Relaxed point defects in Li3Zr16Zn29 (R32)

Each is one defect in a periodic cell, named by the atoms that it adds and removes. Nearby atoms may have rearranged, and its site needn't be the most stable one. Unless it was free, the lattice is the bulk crystal's, which may come from another functional.

One Li vacancy (Li2Zn29Zr16, net moment 17.7 μB), relaxed in r2SCAN:
47
Lattice="5.2006 9.0077 0 5.2006 -9.0077 0 0 6.0052 -8.5154" pbc="T T T"
Zn 3.877 8.212 -8.513
Zn 5.19 10.52 -8.513
Zr 5.215 -3.001 -6.894
Zr 2.578 1.522 -6.912
Zr 7.792 1.468 -6.916
Zr 5.219 6.016 -6.917
Zn 5.189 -0.009 -6.399
Zn 2.606 4.538 -6.422
Zn 7.815 4.491 -6.397
Zn 5.195 9.003 -6.39
Zr 5.194 3.004 -5.873
Zr 2.598 7.508 -5.842
Zr 7.793 7.496 -5.834
Zr 5.217 12.008 -5.84
Zn 5.198 -1.5 -4.258
Zn 1.306 0.749 -4.252
Zn 6.496 0.76 -4.258
Zn 9.102 0.756 -4.259
Zn 2.611 3.003 -4.258
Zn 7.799 3.003 -4.258
Zn 6.496 5.245 -4.258
Zn 9.102 5.25 -4.257
Zn 1.306 5.256 -4.264
Zn 3.901 5.254 -4.266
Zn 5.198 7.505 -4.258
Zn 3.901 0.751 -4.25
Zr 5.217 -6.003 -2.676
Zr 2.598 -1.502 -2.674
Zr 7.793 -1.491 -2.681
Zr 5.194 3.001 -2.643
Zn 5.195 -2.998 -2.126
Zn 2.606 1.467 -2.093
Zn 7.815 1.514 -2.119
Zn 5.189 6.014 -2.116
Zr 5.219 -0.011 -1.598
Zr 2.578 4.483 -1.604
Zr 7.792 4.538 -1.6
Zr 5.215 9.006 -1.621
Li 3.912 -6.764 -0.001
Zn 5.19 -4.515 -0.003
Zn 1.303 -2.201 0
Zn 3.877 -2.207 -0.003
Zn 6.511 -2.249 0
Zn 7.827 0 0
Zn 1.303 2.201 0
Zn 6.511 2.249 0
Li 3.912 6.764 0.001

One Zr vacancy (Li3Zn29Zr15, net moment 15.1 μB), relaxed in r2SCAN:
47
Lattice="5.2006 9.0077 0 5.2006 -9.0077 0 0 6.0052 -8.5154" pbc="T T T"
Zn 5.201 1.512 -8.478
Li 2.594 6.007 -8.513
Zn 1.314 8.228 -8.474
Zn 3.902 8.241 -8.512
Zr 5.202 -3.026 -6.892
Zr 2.561 1.536 -6.923
Zr 7.814 1.486 -6.916
Zr 5.234 6.011 -6.909
Zn 5.181 -0.006 -6.4
Zn 2.601 4.519 -6.386
Zn 7.817 4.49 -6.387
Zn 5.204 9.011 -6.382
Zr 5.202 3.001 -5.863
Zr 7.806 7.502 -5.858
Zr 2.594 7.519 -5.828
Zr 5.21 12.004 -5.665
Zn 3.896 -3.736 -4.261
Zn 6.501 -3.733 -4.259
Zn 5.194 -1.495 -4.261
Zn 1.327 0.73 -4.272
Zn 3.906 0.744 -4.265
Zn 9.084 0.744 -4.257
Zn 6.485 0.752 -4.27
Zn 2.63 2.988 -4.263
Zn 7.783 2.993 -4.252
Zn 6.499 5.244 -4.257
Zn 5.197 7.506 -4.26
Zn 3.894 5.248 -4.249
Zr 2.575 -1.526 -2.668
Zr 7.802 -1.507 -2.664
Zr 5.191 3.017 -2.633
Zn 5.194 -2.991 -2.132
Zn 2.621 1.464 -2.123
Zn 7.761 1.483 -2.144
Zn 5.18 6.007 -2.111
Zr 2.439 4.395 -1.65
Zr 5.217 9.124 -1.684
Zr 5.222 -0.013 -1.612
Zr 7.887 4.487 -1.649
Li 3.932 -6.745 -0.026
Zn 6.517 -2.251 -0.006
Zn 3.893 -2.235 -0.002
Zn 7.834 0.012 -0.008
Zn 6.532 2.259 -0.004
Zn 5.19 4.523 0
Li 3.907 6.756 0
Zn 6.482 6.777 -0.005

One Zn vacancy (Li3Zn28Zr16, net moment 18.1 μB), relaxed in r2SCAN:
47
Lattice="5.2006 9.0077 0 5.2006 -9.0077 0 0 6.0052 -8.5154" pbc="T T T"
Zn 6.486 -0.775 -8.514
Zn 6.516 3.75 -8.508
Li 9.101 3.762 -8.504
Zn 3.895 8.238 -8.511
Zn 5.191 10.521 -8.514
Zr 5.19 -3.008 -6.871
Zr 2.578 1.523 -6.913
Zr 7.796 1.473 -6.928
Zr 5.243 6.007 -6.901
Zn 5.189 0 -6.396
Zn 2.606 4.527 -6.395
Zn 7.817 4.451 -6.352
Zn 5.194 9.013 -6.383
Zr 5.185 2.996 -5.874
Zr 2.599 7.529 -5.824
Zr 7.793 7.496 -5.834
Zr 5.223 12 -5.841
Zn 6.497 -3.755 -4.259
Zn 5.198 -1.498 -4.257
Zn 3.91 0.756 -4.255
Zn 6.517 0.802 -4.263
Zn 9.08 0.796 -4.263
Zn 2.608 3.003 -4.258
Zn 3.91 5.249 -4.261
Zn 6.517 5.203 -4.252
Zn 9.08 5.209 -4.252
Zn 5.198 7.503 -4.259
Zn 6.497 9.76 -4.257
Zr 5.223 -5.995 -2.674
Zr 2.599 -1.524 -2.692
Zr 7.793 -1.491 -2.681
Zr 5.185 3.009 -2.642
Zn 7.817 1.554 -2.163
Zn 5.194 -3.007 -2.132
Zn 2.606 1.478 -2.12
Zn 5.189 6.006 -2.12
Zr 5.243 -0.002 -1.614
Zr 2.578 4.482 -1.603
Zr 7.796 4.532 -1.587
Zr 5.19 9.013 -1.645
Zn 5.191 -4.515 -0.001
Zn 3.895 -2.233 -0.004
Li 2.593 0 0
Zn 7.822 0 0
Li 9.101 2.243 -0.011
Zn 6.516 2.255 -0.008
Zn 6.486 6.781 -0.001
